Relaxed structures from a DFT study of the Al adatom on Al/Cu-terminated C2/m CuAl(20-1)

They can include metastable forms and reference structures, such as a clean host or a free molecule. Learned potentials proposed many of the starting structures, and made any amorphous part.

The clean face (8 Al and 8 Cu atoms), relaxed in r2SCAN with the first 7 atoms held:
16
Lattice="4.0656 0 0 2.0328 5.9908 0 0 0 23" pbc="T T F"
Cu 2.033 2.066 6.5
Al 2.033 4.522 7.343
Al 4.066 1.542 7.852
Cu 2.033 0.058 8.049
Cu 2.033 2.512 9.004
Al 4.066 4.029 9.31
Cu 2.033 5.545 9.616
Cu 4.066 1.975 10.575
Al 2.033 0.503 10.798
Al 2.033 3.5 11.285
Cu 2.033 5.937 12.096
Al 4.066 2.505 13.101
Al 4.066 5.268 13.558
Cu 2.033 3.905 13.654
Cu 4.066 0.392 14.477
Al 2.033 1.754 14.77

A slab (40 Al and 40 Cu atoms), relaxed in r2SCAN with the first 35 atoms held:
80
Lattice="10.164 -5.9908 0 10.164 5.9908 0 0 0 23" pbc="T T F"
Cu 8.131 -3.924 6.5
Cu 12.197 -3.924 6.5
Cu 6.098 2.066 6.5
Cu 10.164 2.066 6.5
Cu 14.23 2.066 6.5
Al 4.066 -1.469 7.343
Al 8.131 -1.469 7.343
Al 12.197 -1.469 7.343
Al 16.262 -1.469 7.343
Al 10.164 4.522 7.343
Al 10.164 -4.449 7.852
Al 4.066 1.542 7.852
Al 8.131 1.542 7.852
Al 12.197 1.542 7.852
Al 16.262 1.542 7.852
Cu 2.033 0.058 8.049
Cu 6.098 0.058 8.049
Cu 10.164 0.058 8.049
Cu 14.23 0.058 8.049
Cu 18.295 0.058 8.049
Cu 8.131 -3.479 9.004
Cu 12.197 -3.479 9.004
Cu 6.098 2.512 9.004
Cu 10.164 2.512 9.004
Cu 14.23 2.512 9.004
Al 6.098 -1.962 9.31
Al 10.164 -1.962 9.31
Al 14.23 -1.962 9.31
Al 8.131 4.029 9.31
Al 12.197 4.029 9.31
Cu 4.066 -0.445 9.616
Cu 8.131 -0.445 9.616
Cu 12.197 -0.445 9.616
Cu 16.262 -0.445 9.616
Cu 10.164 5.545 9.616
Cu 10.164 -4.012 10.577
Cu 4.066 1.978 10.577
Cu 8.131 1.978 10.577
Cu 12.197 1.978 10.577
Cu 16.262 1.978 10.577
Al 2.033 0.507 10.799
Al 6.098 0.507 10.799
Al 10.164 0.507 10.799
Al 14.23 0.507 10.799
Al 18.295 0.507 10.799
Al 8.131 -2.486 11.286
Al 12.197 -2.486 11.286
Al 6.098 3.505 11.286
Al 10.164 3.505 11.286
Al 14.23 3.505 11.286
Cu 4.066 -0.048 12.098
Cu 8.131 -0.048 12.098
Cu 12.197 -0.048 12.098
Cu 16.262 -0.048 12.098
Cu 10.164 5.943 12.098
Al 6.098 -3.481 13.103
Al 10.164 -3.481 13.103
Al 14.23 -3.481 13.103
Al 8.131 2.51 13.103
Al 12.197 2.51 13.103
Al 2.033 -0.714 13.56
Al 6.098 -0.714 13.56
Al 10.164 -0.714 13.56
Al 14.23 -0.714 13.56
Al 18.295 -0.714 13.56
Cu 4.066 -2.079 13.657
Cu 8.131 -2.079 13.657
Cu 12.197 -2.079 13.657
Cu 16.262 -2.079 13.657
Cu 10.164 3.912 13.657
Cu 10.164 -5.589 14.48
Cu 4.066 0.402 14.48
Cu 8.131 0.402 14.48
Cu 12.197 0.402 14.48
Cu 16.262 0.402 14.48
Al 8.131 -4.226 14.782
Al 12.197 -4.226 14.782
Al 6.098 1.765 14.782
Al 10.164 1.765 14.782
Al 14.23 1.765 14.782

A slab (41 Al and 40 Cu atoms), relaxed in r2SCAN with the first 35 atoms held:
81
Lattice="10.164 -5.9908 0 10.164 5.9908 0 0 0 23" pbc="T T F"
Cu 8.131 -3.924 6.5
Cu 12.197 -3.924 6.5
Cu 6.098 2.066 6.5
Cu 10.164 2.066 6.5
Cu 14.23 2.066 6.5
Al 4.066 -1.469 7.343
Al 8.131 -1.469 7.343
Al 12.197 -1.469 7.343
Al 16.262 -1.469 7.343
Al 10.164 4.522 7.343
Al 10.164 -4.449 7.852
Al 4.066 1.542 7.852
Al 8.131 1.542 7.852
Al 12.197 1.542 7.852
Al 16.262 1.542 7.852
Cu 2.033 0.058 8.049
Cu 6.098 0.058 8.049
Cu 10.164 0.058 8.049
Cu 14.23 0.058 8.049
Cu 18.295 0.058 8.049
Cu 8.131 -3.479 9.004
Cu 12.197 -3.479 9.004
Cu 6.098 2.512 9.004
Cu 10.164 2.512 9.004
Cu 14.23 2.512 9.004
Al 6.098 -1.962 9.31
Al 10.164 -1.962 9.31
Al 14.23 -1.962 9.31
Al 8.131 4.029 9.31
Al 12.197 4.029 9.31
Cu 4.066 -0.445 9.616
Cu 8.131 -0.445 9.616
Cu 12.197 -0.445 9.616
Cu 16.262 -0.445 9.616
Cu 10.164 5.545 9.616
Cu 4.066 1.946 10.488
Cu 10.169 -4.001 10.607
Cu 8.126 1.99 10.607
Cu 12.197 1.986 10.591
Cu 16.263 1.986 10.591
Al 2.027 0.5 10.812
Al 6.104 0.5 10.812
Al 10.162 0.51 10.791
Al 14.23 0.509 10.768
Al 18.297 0.51 10.791
Al 8.142 -2.48 11.292
Al 12.173 -2.469 11.292
Al 6.123 3.523 11.291
Al 10.153 3.51 11.292
Al 14.23 3.503 11.294
Cu 4.066 -0.074 12.102
Cu 8.14 -0.044 12.104
Cu 12.189 -0.044 12.105
Cu 16.271 -0.044 12.105
Cu 10.155 5.947 12.104
Al 4.067 2.389 12.85
Al 10.179 -3.478 13.134
Al 6.097 -3.442 13.115
Al 8.117 2.513 13.134
Al 12.199 2.549 13.115
Al 14.23 -0.603 13.45
Al 2.033 -0.669 13.579
Al 6.099 -0.669 13.579
Al 10.18 -0.708 13.558
Al 18.28 -0.708 13.557
Cu 8.137 -2.06 13.665
Cu 12.271 -2.09 13.717
Cu 16.189 -2.09 13.716
Cu 4.066 -2.046 13.67
Cu 10.159 3.931 13.665
Cu 10.142 -5.583 14.497
Cu 8.154 0.408 14.497
Cu 12.211 0.438 14.488
Cu 16.249 0.438 14.488
Cu 4.066 0.496 14.51
Al 8.126 -4.212 14.79
Al 10.17 1.778 14.79
Al 14.23 1.821 14.815
Al 12.139 -4.242 14.889
Al 6.158 1.749 14.889
Al 14.231 -2.684 15.323

A slab (41 Al and 40 Cu atoms), relaxed in r2SCAN with the first 35 atoms held:
81
Lattice="10.164 -5.9908 0 10.164 5.9908 0 0 0 23" pbc="T T F"
Cu 8.131 -3.924 6.5
Cu 12.197 -3.924 6.5
Cu 6.098 2.066 6.5
Cu 10.164 2.066 6.5
Cu 14.23 2.066 6.5
Al 4.066 -1.469 7.343
Al 8.131 -1.469 7.343
Al 12.197 -1.469 7.343
Al 16.262 -1.469 7.343
Al 10.164 4.522 7.343
Al 10.164 -4.449 7.852
Al 4.066 1.542 7.852
Al 8.131 1.542 7.852
Al 12.197 1.542 7.852
Al 16.262 1.542 7.852
Cu 2.033 0.058 8.049
Cu 6.098 0.058 8.049
Cu 10.164 0.058 8.049
Cu 14.23 0.058 8.049
Cu 18.295 0.058 8.049
Cu 8.131 -3.479 9.004
Cu 12.197 -3.479 9.004
Cu 6.098 2.512 9.004
Cu 10.164 2.512 9.004
Cu 14.23 2.512 9.004
Al 6.098 -1.962 9.31
Al 10.164 -1.962 9.31
Al 14.23 -1.962 9.31
Al 8.131 4.029 9.31
Al 12.197 4.029 9.31
Cu 4.066 -0.445 9.616
Cu 8.131 -0.445 9.616
Cu 12.197 -0.445 9.616
Cu 16.262 -0.445 9.616
Cu 10.164 5.545 9.616
Cu 4.066 1.933 10.46
Cu 10.162 -4.012 10.58
Cu 8.133 1.979 10.58
Cu 12.21 1.993 10.608
Cu 16.249 1.993 10.608
Al 2.026 0.495 10.806
Al 6.105 0.495 10.806
Al 10.183 0.511 10.784
Al 14.23 0.506 10.791
Al 18.276 0.511 10.784
Al 8.129 -2.482 11.285
Al 12.16 -2.464 11.284
Al 6.135 3.527 11.284
Al 10.166 3.509 11.285
Al 14.23 3.539 11.315
Cu 8.173 -0.046 12.084
Cu 12.217 -0.046 12.12
Cu 16.242 -0.046 12.12
Cu 10.122 5.944 12.084
Cu 4.066 -0.011 12.169
Al 14.229 -3.567 12.81
Al 10.16 -3.491 13.088
Al 6.1 -3.442 13.128
Al 8.136 2.5 13.088
Al 12.195 2.549 13.128
Al 1.976 -0.669 13.509
Al 6.156 -0.669 13.509
Al 10.188 -0.713 13.561
Al 14.23 -0.71 13.622
Al 18.271 -0.713 13.561
Cu 8.15 -2.069 13.656
Cu 12.235 -2.104 13.693
Cu 16.224 -2.104 13.693
Cu 4.066 -2.009 13.719
Cu 10.146 3.922 13.656
Cu 10.128 -5.588 14.481
Cu 8.168 0.402 14.481
Cu 12.201 0.436 14.493
Cu 16.259 0.436 14.493
Al 8.139 -4.212 14.79
Al 4.066 0.313 14.805
Al 10.156 1.779 14.79
Al 14.23 1.8 14.795
Al 12.049 -4.179 14.922
Al 6.247 1.811 14.922
Cu 14.23 -3.014 15.077

A slab (41 Al and 40 Cu atoms), relaxed in r2SCAN with the first 35 atoms held:
81
Lattice="10.164 -5.9908 0 10.164 5.9908 0 0 0 23" pbc="T T F"
Cu 8.131 -3.924 6.5
Cu 12.197 -3.924 6.5
Cu 6.098 2.066 6.5
Cu 10.164 2.066 6.5
Cu 14.23 2.066 6.5
Al 4.066 -1.469 7.343
Al 8.131 -1.469 7.343
Al 12.197 -1.469 7.343
Al 16.262 -1.469 7.343
Al 10.164 4.522 7.343
Al 10.164 -4.449 7.852
Al 4.066 1.542 7.852
Al 8.131 1.542 7.852
Al 12.197 1.542 7.852
Al 16.262 1.542 7.852
Cu 2.033 0.058 8.049
Cu 6.098 0.058 8.049
Cu 10.164 0.058 8.049
Cu 14.23 0.058 8.049
Cu 18.295 0.058 8.049
Cu 8.131 -3.479 9.004
Cu 12.197 -3.479 9.004
Cu 6.098 2.512 9.004
Cu 10.164 2.512 9.004
Cu 14.23 2.512 9.004
Al 6.098 -1.962 9.31
Al 10.164 -1.962 9.31
Al 14.23 -1.962 9.31
Al 8.131 4.029 9.31
Al 12.197 4.029 9.31
Cu 4.066 -0.445 9.616
Cu 8.131 -0.445 9.616
Cu 12.197 -0.445 9.616
Cu 16.262 -0.445 9.616
Cu 10.164 5.545 9.616
Cu 12.206 1.944 10.466
Cu 10.17 -4.008 10.593
Cu 4.062 1.979 10.586
Cu 8.129 1.977 10.588
Cu 16.252 1.99 10.599
Al 2.037 0.501 10.788
Al 6.089 0.5 10.798
Al 10.17 0.502 10.795
Al 14.236 0.5 10.811
Al 18.289 0.514 10.779
Al 8.119 -2.486 11.287
Al 12.199 -2.481 11.295
Al 6.103 3.506 11.291
Al 10.139 3.523 11.279
Al 14.264 3.568 11.297
Cu 8.152 -0.054 12.083
Cu 12.202 -0.06 12.124
Cu 16.272 -0.05 12.103
Cu 10.14 5.945 12.088
Cu 4.058 0.038 12.222
Al 12.194 2.396 12.828
Al 6.089 -3.486 13.127
Al 10.158 -3.458 13.1
Al 14.232 -3.475 13.12
Al 8.153 2.5 13.1
Al 1.977 -0.714 13.474
Al 6.146 -0.715 13.477
Al 10.181 -0.675 13.589
Al 14.229 -0.673 13.574
Al 18.288 -0.716 13.562
Cu 4.047 -2.056 13.721
Cu 8.149 -2.074 13.661
Cu 12.208 -2.07 13.675
Cu 16.254 -2.078 13.665
Cu 10.171 3.894 13.682
Cu 10.15 -5.582 14.468
Cu 8.144 0.407 14.476
Cu 16.262 0.414 14.495
Cu 12.203 0.486 14.535
Al 8.132 -4.223 14.786
Al 12.139 -4.194 14.811
Al 6.159 1.785 14.81
Al 4.054 0.199 14.87
Al 10.131 1.781 14.888
Al 14.261 1.779 14.889
Cu 12.19 3.148 15.044

A slab (41 Al and 40 Cu atoms), relaxed in r2SCAN with the first 35 atoms held:
81
Lattice="10.164 -5.9908 0 10.164 5.9908 0 0 0 23" pbc="T T F"
Cu 8.131 -3.924 6.5
Cu 12.197 -3.924 6.5
Cu 6.098 2.066 6.5
Cu 10.164 2.066 6.5
Cu 14.23 2.066 6.5
Al 4.066 -1.469 7.343
Al 8.131 -1.469 7.343
Al 12.197 -1.469 7.343
Al 16.262 -1.469 7.343
Al 10.164 4.522 7.343
Al 10.164 -4.449 7.852
Al 4.066 1.542 7.852
Al 8.131 1.542 7.852
Al 12.197 1.542 7.852
Al 16.262 1.542 7.852
Cu 2.033 0.058 8.049
Cu 6.098 0.058 8.049
Cu 10.164 0.058 8.049
Cu 14.23 0.058 8.049
Cu 18.295 0.058 8.049
Cu 8.131 -3.479 9.004
Cu 12.197 -3.479 9.004
Cu 6.098 2.512 9.004
Cu 10.164 2.512 9.004
Cu 14.23 2.512 9.004
Al 6.098 -1.962 9.31
Al 10.164 -1.962 9.31
Al 14.23 -1.962 9.31
Al 8.131 4.029 9.31
Al 12.197 4.029 9.31
Cu 4.066 -0.445 9.616
Cu 8.131 -0.445 9.616
Cu 12.197 -0.445 9.616
Cu 16.262 -0.445 9.616
Cu 10.164 5.545 9.616
Cu 10.168 -4.015 10.582
Cu 4.061 1.976 10.582
Cu 8.131 1.983 10.594
Cu 12.197 1.981 10.57
Cu 16.263 1.983 10.594
Al 2.033 0.504 10.814
Al 6.097 0.507 10.795
Al 10.164 0.503 10.79
Al 14.229 0.503 10.79
Al 18.297 0.507 10.795
Al 12.197 -2.464 11.243
Al 8.146 -2.489 11.291
Al 6.084 3.502 11.291
Al 10.165 3.505 11.298
Al 14.228 3.505 11.298
Cu 4.07 -0.042 12.112
Cu 8.125 -0.049 12.096
Cu 12.197 0 12.133
Cu 16.269 -0.049 12.096
Cu 10.16 5.949 12.112
Al 6.097 -3.465 13.119
Al 10.2 -3.498 13.111
Al 14.194 -3.498 13.11
Al 8.133 2.526 13.119
Al 12.197 2.51 13.111
Al 10.169 -0.693 13.526
Al 14.225 -0.693 13.526
Cu 12.197 -2.089 13.58
Al 2.033 -0.651 13.58
Al 6.092 -0.706 13.58
Al 18.302 -0.706 13.58
Cu 4.051 -2.067 13.673
Cu 8.142 -2.068 13.663
Cu 16.252 -2.067 13.663
Cu 10.179 3.924 13.673
Cu 10.178 -5.568 14.512
Cu 4.052 0.423 14.512
Cu 8.132 0.417 14.475
Cu 16.262 0.417 14.475
Cu 12.197 0.384 14.585
Al 8.142 -4.214 14.781
Al 6.088 1.776 14.781
Al 10.174 1.77 14.807
Al 14.22 1.77 14.807
Al 12.197 -4.165 15.012
Al 12.197 -1.613 15.952

A slab (41 Al and 40 Cu atoms), relaxed in r2SCAN with the first 35 atoms held:
81
Lattice="10.164 -5.9908 0 10.164 5.9908 0 0 0 23" pbc="T T F"
Cu 8.131 -3.924 6.5
Cu 12.197 -3.924 6.5
Cu 6.098 2.066 6.5
Cu 10.164 2.066 6.5
Cu 14.23 2.066 6.5
Al 4.066 -1.469 7.343
Al 8.131 -1.469 7.343
Al 12.197 -1.469 7.343
Al 16.262 -1.469 7.343
Al 10.164 4.522 7.343
Al 10.164 -4.449 7.852
Al 4.066 1.542 7.852
Al 8.131 1.542 7.852
Al 12.197 1.542 7.852
Al 16.262 1.542 7.852
Cu 2.033 0.058 8.049
Cu 6.098 0.058 8.049
Cu 10.164 0.058 8.049
Cu 14.23 0.058 8.049
Cu 18.295 0.058 8.049
Cu 8.131 -3.479 9.004
Cu 12.197 -3.479 9.004
Cu 6.098 2.512 9.004
Cu 10.164 2.512 9.004
Cu 14.23 2.512 9.004
Al 6.098 -1.962 9.31
Al 10.164 -1.962 9.31
Al 14.23 -1.962 9.31
Al 8.131 4.029 9.31
Al 12.197 4.029 9.31
Cu 4.066 -0.445 9.616
Cu 8.131 -0.445 9.616
Cu 12.197 -0.445 9.616
Cu 16.262 -0.445 9.616
Cu 10.164 5.545 9.616
Cu 10.165 -4.008 10.594
Cu 4.07 1.976 10.582
Cu 8.127 1.976 10.582
Cu 12.196 1.983 10.595
Cu 16.262 1.981 10.57
Al 2.035 0.507 10.795
Al 6.098 0.504 10.814
Al 10.162 0.507 10.795
Al 14.23 0.503 10.791
Al 18.295 0.503 10.79
Al 6.098 3.527 11.243
Al 8.13 -2.486 11.298
Al 12.211 -2.489 11.29
Al 10.15 3.502 11.291
Al 14.231 3.505 11.298
Cu 4.061 -0.042 12.111
Cu 8.136 -0.042 12.112
Cu 12.19 -0.049 12.097
Cu 16.262 -0.001 12.133
Cu 10.17 5.942 12.096
Al 6.099 -3.481 13.111
Al 10.163 -3.465 13.119
Al 14.265 -3.499 13.111
Al 8.096 2.492 13.11
Al 12.199 2.526 13.12
Al 14.234 -0.694 13.525
Al 18.29 -0.694 13.527
Cu 16.261 -2.09 13.58
Al 2.039 -0.706 13.579
Al 6.099 -0.651 13.58
Al 10.158 -0.707 13.58
Cu 4.081 -2.067 13.673
Cu 8.116 -2.068 13.673
Cu 12.208 -2.068 13.663
Cu 10.153 3.923 13.664
Cu 10.164 -5.574 14.475
Cu 4.08 0.422 14.512
Cu 8.118 0.423 14.512
Cu 12.198 0.417 14.475
Cu 16.262 0.384 14.585
Al 8.122 -4.222 14.807
Al 12.207 -4.215 14.782
Al 10.154 1.776 14.782
Al 14.239 1.769 14.807
Al 6.099 1.825 15.012
Al 16.255 -1.613 15.952
